Relaxed surfaces of Pd2BiTe (P-6m2)

Miller indices refer to the conventional cell with roughly a = 4.3 Å, c = 5.7 Å. A slab's termination, or an adsorbate's site, needn't be the most stable one. Unless it was free, the lattice is the bulk crystal's, which may come from another functional.

A (10-10) slab (2 Bi, 4 Pd and 2 Te atoms), relaxed in RPBE with the first 2 atoms held:
8
Lattice="4.3186 0 0 0 5.7683 0 0 0 20.6933" pbc="T T F"
Bi 0 0 9.723
Te 2.159 2.884 10.97
Te 0 2.884 7.439
Pd 2.159 1.462 8.533
Pd 2.159 4.306 8.533
Pd 0 1.459 12.155
Pd 0 4.309 12.155
Bi 2.159 0 13.317

A (10-10) slab (2 Bi, 4 Pd and 2 Te atoms), relaxed in RPBE with the first 4 atoms held:
8
Lattice="4.3186 0 0 0 5.7683 0 0 0 20.6933" pbc="T T F"
Te 0 2.884 6.189
Pd 2.159 1.462 7.283
Pd 2.159 4.306 7.283
Bi 0 0 8.473
Te 2.159 2.884 10.046
Pd 0 1.439 11.019
Pd 0 4.329 11.019
Bi 2.159 0 12.188

A (10-10) slab (2 Bi, 4 Pd and 2 Te atoms), relaxed in RPBE with the first 4 atoms held:
8
Lattice="4.3186 0 0 0 5.7683 0 0 0 20.6933" pbc="T T F"
Bi 2.159 0 6.126
Pd 0 1.459 7.288
Pd 0 4.309 7.288
Te 2.159 2.884 8.473
Bi 0 0 9.908
Pd 2.159 1.473 10.993
Pd 2.159 4.296 10.993
Te 0 2.884 12.092

A (10-10) slab with C added as an adsorbate (4 Bi, 1 C, 8 Pd and 4 Te atoms), relaxed in RPBE with the first 8 atoms held:
17
Lattice="4.3186 5.7683 0 -4.3186 5.7683 0 0 0 20.6933" pbc="T T F"
Bi -2.159 5.768 6.126
Bi 2.159 5.768 6.126
Pd 0 1.459 7.288
Pd 0 4.309 7.288
Pd 0 7.227 7.288
Pd 0 10.078 7.288
Te -2.159 2.884 8.473
Te 2.159 2.884 8.473
Bi 0 11.433 9.839
Bi 0 5.843 9.918
Pd -2.153 4.274 11.031
Pd 2.154 4.274 11.031
Pd -2.395 7.234 11.299
Pd 2.395 7.234 11.298
C 0 1.641 11.8
Te 0 8.421 12.038
Te 0 3.601 12.559

A (10-10) slab with C added as an adsorbate (4 Bi, 1 C, 8 Pd and 4 Te atoms), relaxed in RPBE with the first 8 atoms held:
17
Lattice="4.3186 5.7683 0 -4.3186 5.7683 0 0 0 20.6933" pbc="T T F"
Bi -2.159 5.768 6.126
Bi 2.159 5.768 6.126
Pd 0 1.459 7.288
Pd 0 4.309 7.288
Pd 0 7.227 7.288
Pd 0 10.078 7.288
Te -2.159 2.884 8.473
Te 2.159 2.884 8.473
Bi 0.096 5.768 9.867
Bi 4.223 5.768 9.868
Pd 2.159 4.213 10.975
Pd 2.159 7.324 10.975
Pd -2.159 4.398 11.368
Pd -2.159 7.138 11.368
Te 0 2.884 12.208
Te 0 8.653 12.208
C -2.158 5.768 12.619

A (10-10) slab with O added as an adsorbate (4 Bi, 1 O, 8 Pd and 4 Te atoms), relaxed in RPBE with the first 8 atoms held:
17
Lattice="4.3186 5.7683 0 -4.3186 5.7683 0 0 0 20.6933" pbc="T T F"
Te 0 2.884 6.189
Te 0 8.652 6.189
Pd -2.159 4.306 7.283
Pd 2.159 4.306 7.283
Pd -2.159 7.23 7.283
Pd 2.159 7.23 7.283
Bi 0 0 8.473
Bi 0 5.768 8.473
Te 2.159 3.025 9.716
Te 2.159 8.357 10.083
Pd 0.055 4.275 10.982
Pd -0.055 10.044 10.982
Pd 0.096 1.421 11.052
Pd -0.096 7.189 11.052
O -2.159 6.912 12.024
Bi 2.159 5.766 12.177
Bi -2.159 4.883 12.549

A (10-10) slab with O added as an adsorbate (4 Bi, 1 O, 8 Pd and 4 Te atoms), relaxed in RPBE with the first 8 atoms held:
17
Lattice="4.3186 5.7683 0 -4.3186 5.7683 0 0 0 20.6933" pbc="T T F"
Bi -2.159 5.768 6.126
Bi 2.159 5.768 6.126
Pd 0 1.459 7.288
Pd 0 4.309 7.288
Pd 0 7.227 7.288
Pd 0 10.078 7.288
Te -2.159 2.884 8.473
Te 2.159 2.884 8.473
Bi 0 11.481 9.823
Bi 0.002 5.829 9.856
Pd -2.175 4.25 11.025
Pd 2.176 4.25 11.025
Pd -2.157 7.167 10.979
Pd 2.159 7.168 10.982
O 0 1.726 11.973
Te 0 8.567 12.084
Te 0.001 3.641 12.414

A (10-10) slab with O added as an adsorbate (4 Bi, 1 O, 8 Pd and 4 Te atoms), relaxed in RPBE with the first 8 atoms held:
17
Lattice="4.3186 5.7683 0 -4.3186 5.7683 0 0 0 20.6933" pbc="T T F"
Bi -2.159 5.768 6.126
Bi 2.159 5.768 6.126
Pd 0 1.459 7.288
Pd 0 4.309 7.288
Pd 0 7.227 7.288
Pd 0 10.078 7.288
Te -2.159 2.884 8.473
Te 2.159 2.884 8.473
Bi -0.014 5.85 9.865
Bi -0.014 11.455 9.865
Pd -2.021 4.343 10.912
Pd 2.298 7.194 10.912
Pd 2.089 4.321 10.988
Pd -2.23 7.215 10.988
Te -0.017 2.884 12.139
O 1.031 8.652 12.092
Te -0.829 8.652 12.688

A (10-10) slab with O added as an adsorbate (4 Bi, 1 O, 8 Pd and 4 Te atoms), relaxed in RPBE with the first 8 atoms held:
17
Lattice="4.3186 5.7683 0 -4.3186 5.7683 0 0 0 20.6933" pbc="T T F"
Bi -2.159 5.768 6.126
Bi 2.159 5.768 6.126
Pd 0 1.459 7.288
Pd 0 4.309 7.288
Pd 0 7.227 7.288
Pd 0 10.078 7.288
Te -2.159 2.884 8.473
Te 2.159 2.884 8.473
Bi 0 5.791 9.867
Bi 0 11.514 9.867
Pd -2.169 4.302 11.005
Pd 2.169 4.302 11.005
Pd -2.149 7.236 11.005
Pd 2.149 7.236 11.005
Te 0 2.884 12.032
Te 0 8.654 12.135
O 0 2.886 13.874

A (10-10) slab (4 Bi, 8 Pd and 4 Te atoms), relaxed in RPBE with the first 8 atoms held:
16
Lattice="4.3186 5.7683 0 -4.3186 5.7683 0 0 0 20.6933" pbc="T T F"
Bi -2.159 5.768 6.126
Bi 2.159 5.768 6.126
Pd 0 1.459 7.288
Pd 0 4.309 7.288
Pd 0 7.227 7.288
Pd 0 10.078 7.288
Te -2.159 2.884 8.473
Te 2.159 2.884 8.473
Bi 0 0.002 9.903
Bi 0 5.771 9.904
Pd -2.16 4.301 10.987
Pd 2.161 4.301 10.987
Pd -2.161 7.242 10.988
Pd 2.161 7.242 10.988
Te 0 2.891 12.097
Te 0 8.653 12.097
